Relaxed surfaces of TlZn10Hg (I41/amd)

Miller indices refer to the conventional cell with roughly a = 10.8 Å, c = 6.8 Å. A slab's termination, or an adsorbate's site, needn't be the most stable one. Unless it was free, the lattice is the bulk crystal's, which may come from another functional.

A (110) slab (4 Hg, 4 Tl and 40 Zn atoms), relaxed in PBEsol with the first 20 atoms held:
48
Lattice="6.7899 0 0 3.395 7.6157 0 0 0 28.9553" pbc="T T F"
Zn 5.555 0.642 11.684
Zn 6.327 3.166 11.684
Zn 1.235 1.228 12.27
Zn 3.857 2.58 12.27
Zn 3.395 0 12.912
Zn 1.697 3.808 12.912
Zn 6.327 5.036 13.554
Zn 8.95 6.388 13.554
Zn 3.857 4.45 14.14
Zn 4.63 6.973 14.14
Hg 2.546 1.904 14.816
Tl 5.941 1.904 14.816
Zn 8.025 4.45 15.492
Zn 7.252 6.973 15.492
Zn 5.555 5.036 16.077
Zn 2.933 6.388 16.077
Zn 1.697 0 16.72
Zn 3.395 3.808 16.72
Zn 3.857 1.228 17.362
Zn 1.235 2.58 17.362
Hg 5.941 1.904 6.839
Tl 2.546 1.904 7.375
Zn 4.477 4.48 8.284
Zn 4.011 6.943 8.284
Zn 8.841 5.18 8.363
Zn 6.437 6.244 8.363
Zn 5.074 0.063 8.938
Zn 6.809 3.745 8.938
Zn 7.2 1.327 9.794
Zn 4.683 2.481 9.794
Zn 2.901 0.589 10.285
Zn 2.191 3.219 10.285
Hg 7.639 5.712 10.991
Tl 4.244 5.712 11.212
Zn 6.344 0.648 17.892
Zn 5.539 3.16 17.892
Tl 7.639 5.712 18.31
Hg 4.244 5.712 18.585
Zn 2.275 0.625 19.541
Zn 2.817 3.183 19.541
Zn 4.726 1.404 19.838
Zn 7.156 2.404 19.838
Zn 6.799 0.054 20.625
Zn 5.083 3.754 20.625
Zn 7.439 4.496 21.084
Zn 7.839 6.927 21.084
Zn 3.06 5.218 21.17
Zn 5.427 6.205 21.17

A (110) slab (8 Hg, 8 Tl and 80 Zn atoms), relaxed in PBEsol with the first 44 atoms held:
96
Lattice="6.7899 0 0 0 15.2315 0 0 0 29.6315" pbc="T T F"
Zn 5.555 0.642 11.684
Zn 6.327 3.166 11.684
Zn 2.16 8.258 11.684
Zn 2.933 10.781 11.684
Zn 1.235 1.228 12.27
Zn 3.857 2.58 12.27
Zn 4.63 8.843 12.27
Zn 0.462 10.196 12.27
Zn 3.395 0 12.912
Zn 1.697 3.808 12.912
Zn 0 7.616 12.912
Zn 5.092 11.424 12.912
Zn 6.327 5.036 13.554
Zn 2.16 6.388 13.554
Zn 2.933 12.651 13.554
Zn 5.555 14.004 13.554
Zn 3.857 4.45 14.14
Zn 4.63 6.973 14.14
Zn 0.462 12.066 14.14
Zn 1.235 14.589 14.14
Hg 2.546 1.904 14.816
Tl 5.941 1.904 14.816
Tl 2.546 9.52 14.816
Hg 5.941 9.52 14.816
Zn 1.235 4.45 15.492
Zn 0.462 6.973 15.492
Zn 4.63 12.066 15.492
Zn 3.857 14.589 15.492
Zn 5.555 5.036 16.077
Zn 2.933 6.388 16.077
Zn 2.16 12.651 16.077
Zn 6.327 14.004 16.077
Zn 1.697 0 16.72
Zn 3.395 3.808 16.72
Zn 5.092 7.616 16.72
Zn 0 11.424 16.72
Zn 3.857 1.228 17.362
Zn 1.235 2.58 17.362
Zn 0.462 8.843 17.362
Zn 4.63 10.196 17.362
Zn 6.327 0.642 17.947
Zn 5.555 3.166 17.947
Zn 2.933 8.258 17.947
Zn 2.16 10.781 17.947
Hg 2.546 9.52 6.828
Tl 5.941 9.52 7.375
Zn 3.939 6.98 8.242
Zn 1.153 12.06 8.242
Zn 1.957 5.244 8.384
Zn 6.358 6.274 8.392
Zn 5.525 12.766 8.392
Zn 3.135 13.796 8.384
Zn 4.37 4.532 8.534
Zn 0.722 14.507 8.534
Zn 1.63 7.718 8.925
Zn 3.463 11.322 8.925
Zn 5.135 0.012 8.989
Zn 6.747 3.796 8.989
Zn 0.382 1.409 9.746
Zn 4.71 2.398 9.746
Zn 3.798 8.931 9.806
Zn 1.295 10.108 9.806
Zn 2.821 0.609 10.014
Zn 2.272 3.199 10.014
Zn 6.303 8.224 10.305
Zn 5.579 10.815 10.305
Hg 0.843 5.695 11.008
Hg 4.249 13.344 11.008
Tl 4.225 5.77 11.259
Tl 0.868 13.27 11.259
Tl 0.83 5.654 18.373
Tl 4.263 13.385 18.373
Hg 4.238 5.728 18.624
Hg 0.854 13.311 18.624
Zn 2.185 0.608 19.326
Zn 2.908 3.2 19.326
Zn 5.667 8.225 19.617
Zn 6.216 10.815 19.617
Zn 4.69 1.315 19.826
Zn 0.403 2.492 19.826
Zn 1.315 9.025 19.886
Zn 3.777 10.014 19.886
Zn 3.352 7.628 20.643
Zn 1.74 11.411 20.643
Zn 0.068 0.102 20.707
Zn 5.025 3.706 20.707
Zn 0.975 6.891 21.097
Zn 4.117 12.148 21.097
Zn 2.963 5.15 21.24
Zn 5.352 6.18 21.247
Zn 6.53 12.859 21.247
Zn 2.13 13.889 21.24
Zn 0.544 4.444 21.389
Zn 4.548 14.595 21.389
Tl 2.546 1.904 22.256
Hg 5.941 1.904 22.804

A (210) slab (10 Hg, 10 Tl and 100 Zn atoms), relaxed in PBEsol with the first 36 atoms held:
120
Lattice="6.7899 0 0 0 24.083 0 0 0 26.199" pbc="T T F"
Zn 3.857 2.572 11.034
Zn 5.555 4.596 10.976
Zn 1.235 10.595 11.019
Zn 6.327 14.614 11.034
Zn 4.63 16.637 10.976
Zn 2.16 22.636 11.019
Zn 6.327 2.202 11.774
Zn 3.857 14.243 11.774
Zn 3.395 9.633 12.017
Zn 0 21.675 12.017
Zn 2.933 5.023 12.259
Zn 0.462 17.065 12.259
Zn 0.462 4.653 13
Zn 5.555 8.672 13.014
Zn 2.933 16.694 13
Zn 4.63 20.713 13.014
Zn 2.16 2.629 13.057
Zn 1.235 14.671 13.057
Hg 0.849 0 13.221
Tl 4.244 0 13.221
Zn 5.092 6.021 13.221
Hg 2.546 12.042 13.221
Tl 5.941 12.042 13.221
Zn 5.092 18.062 13.221
Zn 4.63 3.37 13.427
Zn 2.933 7.389 13.442
Zn 1.235 9.412 13.384
Zn 5.555 15.411 13.427
Zn 0.462 19.43 13.442
Zn 2.16 21.454 13.384
Zn 0.462 7.018 14.182
Zn 2.933 19.06 14.182
Zn 0 2.408 14.425
Zn 3.395 14.45 14.425
Zn 3.857 9.84 14.667
Zn 6.327 21.881 14.667
Zn 3.63 0.452 7.689
Zn 6.555 12.494 7.689
Hg 2.143 2.559 8.073
Zn 0.616 7.605 8.116
Hg 1.252 14.6 8.073
Zn 2.779 19.646 8.116
Zn 3.061 6.862 8.254
Zn 5.021 8.49 8.324
Zn 4.574 11.057 8.3
Zn 0.334 18.904 8.254
Zn 5.164 20.532 8.324
Zn 5.611 23.099 8.3
Tl 5.775 2.519 8.414
Zn 2.62 9.366 8.351
Tl 4.41 14.56 8.414
Zn 0.775 21.408 8.351
Zn 1.096 5.138 8.522
Zn 0.208 10.083 8.521
Zn 2.299 17.179 8.522
Zn 3.187 22.124 8.521
Zn 5.48 5.93 8.55
Zn 2.124 11.866 8.564
Zn 4.705 17.971 8.55
Zn 1.271 23.907 8.564
Zn 3.45 4.644 9.452
Zn 6.735 16.685 9.452
Zn 4.039 0.201 10.279
Zn 6.146 12.243 10.279
Zn 3.696 11.783 10.634
Zn 6.489 23.825 10.634
Zn 1.291 3.792 10.688
Zn 5.532 9.816 10.68
Zn 2.104 15.834 10.688
Zn 4.652 21.858 10.68
Zn 1.737 1.222 10.772
Hg 4.285 7.263 10.821
Zn 1.658 13.263 10.772
Hg 5.9 19.304 10.821
Tl 0.936 7.303 11.03
Tl 2.459 19.344 11.03
Tl 2.498 4.708 15.394
Zn 6.302 9.474 15.418
Tl 0.897 16.75 15.394
Zn 3.883 21.516 15.418
Zn 2.159 1.541 15.501
Zn 1.236 13.582 15.501
Hg 5.929 4.784 15.629
Zn 4.599 7.437 15.605
Zn 1.62 10.878 15.572
Hg 4.256 16.826 15.629
Zn 5.586 19.478 15.605
Zn 1.775 22.92 15.572
Zn 6.383 0.154 15.748
Zn 4.633 2.136 15.675
Zn 2.072 8.311 15.726
Zn 3.802 12.195 15.748
Zn 5.551 14.177 15.675
Zn 1.323 20.353 15.726
Zn 6.272 11.781 16.736
Zn 3.913 23.822 16.736
Zn 0.018 7.483 17.074
Zn 3.377 19.525 17.074
Zn 2.443 6.85 17.699
Zn 0.952 18.891 17.699
Zn 1.403 0.257 17.767
Zn 1.992 12.298 17.767
Zn 4.844 6.102 17.924
Zn 5.341 18.143 17.924
Zn 5.758 1.089 17.995
Zn 3.328 1.955 17.956
Tl 4.279 9.65 17.953
Zn 4.427 13.131 17.995
Zn 0.067 13.996 17.956
Tl 5.906 21.691 17.953
Zn 5.301 3.58 18.134
Zn 4.884 15.621 18.134
Zn 0.932 2.734 18.162
Zn 0.466 5.226 18.196
Zn 2.463 14.775 18.162
Zn 2.929 17.268 18.196
Zn 2.918 4.438 18.33
Hg 1.016 9.776 18.328
Zn 0.477 16.48 18.33
Hg 2.379 21.818 18.328

A (310) slab (6 Hg, 6 Tl and 60 Zn atoms), relaxed in PBEsol with the first 27 atoms held:
72
Lattice="6.7899 0 0 3.395 17.0293 0 0 0 25.4285" pbc="T T F"
Zn 4.63 11.11 10.837
Zn 8.95 11.895 11.099
Zn 3.395 0 11.417
Zn 2.933 7.129 11.391
Zn 5.092 8.515 11.417
Zn 7.252 9.9 11.442
Zn 1.235 5.134 11.734
Zn 5.555 5.92 11.996
Zn 2.933 9.638 12.228
Hg 2.546 2.554 12.268
Tl 5.941 2.554 12.268
Zn 6.327 12.5 12.309
Zn 8.95 16.218 12.54
Zn 4.63 17.004 12.802
Zn 3.395 5.109 13.12
Zn 3.857 12.238 13.094
Zn 8.487 13.623 13.12
Zn 6.327 15.009 13.145
Zn 5.555 10.243 13.437
Zn 8.025 11.028 13.699
Zn 3.857 14.747 13.931
Zn 3.857 0.579 14.012
Hg 4.244 7.663 13.971
Tl 7.639 7.663 13.971
Zn 1.235 4.298 14.243
Zn 5.555 5.083 14.505
Zn 6.327 0.318 14.797
Zn 5.973 16.104 7.702
Zn 4.532 0.763 7.751
Zn 3.99 14.414 7.795
Zn 8.401 15.301 7.932
Zn 3.56 16.938 7.905
Zn 2.094 1.511 8.021
Zn 6.459 13.658 8.033
Zn 4.515 12.036 8.521
Zn 8.889 12.801 8.524
Hg 5.543 9.267 8.582
Zn 6.379 2.347 8.739
Tl 2.321 9.397 8.88
Zn 2.093 6.018 9.255
Zn 4.704 6.814 9.369
Zn 6.839 11.645 9.547
Zn 1.728 3.482 9.584
Zn 6.422 4.871 9.599
Zn 3.921 2.154 9.748
Zn 5.556 0.098 10.147
Zn 1.199 0.728 10.348
Zn 3.954 4.593 10.342
Zn 7.184 7.414 10.505
Hg 7.725 14.514 10.543
Tl 4.363 14.523 10.755
Zn 3.714 3.155 14.769
Zn 1.681 1.641 14.947
Zn 3.458 10.457 14.982
Zn 8.038 15.33 15.149
Zn 6.165 2.739 15.221
Zn 5.574 16.091 15.447
Tl 5.81 12.723 15.742
Zn 5.528 9.349 16.064
Zn 7.957 10.147 16.097
Hg 9.096 12.793 16.094
Zn 3.097 8.453 16.522
Zn 3.407 15.205 16.498
Zn 5.052 6.817 16.608
Zn 7.026 5.227 16.696
Zn 2.649 5.962 16.741
Zn 2.148 3.462 16.796
Zn 7.432 7.759 16.872
Zn 4.611 4.259 16.979
Tl 4.139 0.912 17.271
Hg 0.834 0.447 17.608
Zn 6.647 2.873 17.766

A (100) slab (4 Hg, 4 Tl and 40 Zn atoms), relaxed in PBEsol with the first 20 atoms held:
48
Lattice="6.7899 0 0 0 10.7703 0 0 0 25.1703" pbc="T T F"
Zn 3.395 0 11.263
Hg 2.546 2.693 11.263
Tl 5.941 2.693 11.263
Zn 3.395 5.385 11.263
Tl 0.849 8.078 11.263
Hg 4.244 8.078 11.263
Zn 1.235 0.414 12.585
Zn 1.235 4.971 12.585
Zn 5.555 5.799 12.585
Zn 5.555 10.356 12.585
Zn 3.857 1.37 13.541
Zn 3.857 4.015 13.541
Zn 2.933 6.755 13.541
Zn 2.933 9.4 13.541
Zn 1.697 2.693 13.955
Zn 5.092 8.078 13.955
Zn 6.327 1.37 14.369
Zn 6.327 4.015 14.369
Zn 0.462 6.755 14.369
Zn 0.462 9.4 14.369
Zn 2.196 0.411 7.587
Zn 4.594 10.359 7.587
Zn 6.553 1.215 7.885
Zn 0.237 9.555 7.885
Zn 4.141 1.987 8.013
Zn 2.649 8.783 8.013
Zn 1.726 2.718 8.5
Zn 5.064 8.052 8.5
Zn 6.141 3.59 8.567
Zn 0.649 7.18 8.567
Zn 3.71 4.182 8.966
Zn 3.08 6.589 8.966
Zn 1.233 4.945 9.744
Zn 5.557 5.825 9.744
Zn 1.222 0.334 10.033
Zn 5.568 10.437 10.033
Zn 2.095 4.96 15.217
Zn 4.695 5.811 15.217
Zn 2.153 0.446 15.334
Zn 4.637 10.325 15.334
Zn 0 0 16.63
Tl 4.19 2.639 16.578
Tl 2.6 8.132 16.578
Zn 0 5.385 16.72
Hg 0.718 2.585 17.094
Hg 6.072 8.186 17.094
Zn 2.245 4.995 17.778
Zn 4.545 5.776 17.778
